Computed properties of Hf4Nb4AlIn (Cmmm)

Hf4Nb4AlIn was derived from Hf2Nb2In (I4/mmm; itself a constructed crystal) by replacing 50% of the In by Zn in an ordered pattern, then replacing Zn by Al.

How was it computed?
The geometry is from r2SCAN (our DFT code, 500 eV cutoff) under symmetry constraints. Values from the hybrid HSE06 (our DFT code) and PBEsol (our DFT code) follow a separate relaxation.

Computing times, on virtual CPUs of a shared AMD EPYC server
Method | k-points | One run
r2SCAN (our DFT code) | 7×7×7 | 2.3 min on 1 CPU
PBEsol (our DFT code) | 7×7×7 | 76 s on 1 CPU
mBEEF (VASP) | 7×7×7 | not given
HSE06 (our DFT code) | 7×7×7 | 84 s on 16 CPUs
One run is the wall time to compute the 10-atom cell from scratch, at fixed geometry with those k-points, plus any analysis of its bands, orbitals and charges, which differs between methods.

HSE06 tends to make a metal's bands too wide and its moments too large, so a GGA is often nearer to measurement. The density of states is a broadened average over interpolated bands, and can be 20% or more from the value at the Fermi level itself.

Where are the atoms?
{"space_group": "Cmmm (No. 65)", "abc_angstrom": [4.832, 16.881, 4.832], "angles": [90, 90, 90], "sites": [["Nb", "4i", 0, 0.2048, 0], ["Nb", "4j", 0, 0.2941, 0.5], ["Al", "2a", 0, 0, 0], ["In", "2c", 0, 0.5, 0.5], ["Hf", "4i", 0, 0.3948, 0], ["Hf", "4j", 0, 0.105, 0.5]]}

What does the calculation predict?
Property | Method and value
Formation energy (eV/atom) | r2SCAN gives −0.164, HSE06 gives −0.155, PBEsol gives −0.144
Volume per atom (Å³) | r2SCAN gives 19.70, HSE06 gives 19.77, PBEsol gives 19.20
Bulk modulus (GPa) | PBEsol gives 132
Density of states at E_F (states/eV per atom) | r2SCAN gives 0.87, HSE06 gives 0.73, PBEsol gives 0.91
Shear modulus (GPa) | PBEsol gives 49
Debye temperature from elasticity (K) | PBEsol gives 269

It has no band gap in r2SCAN, and the states at the Fermi level are mainly Nb d and Hf d. It has none in HSE06 either.

What is known of its stability?
At 0 K, r2SCAN finds no imaginary vibration at the zone centre.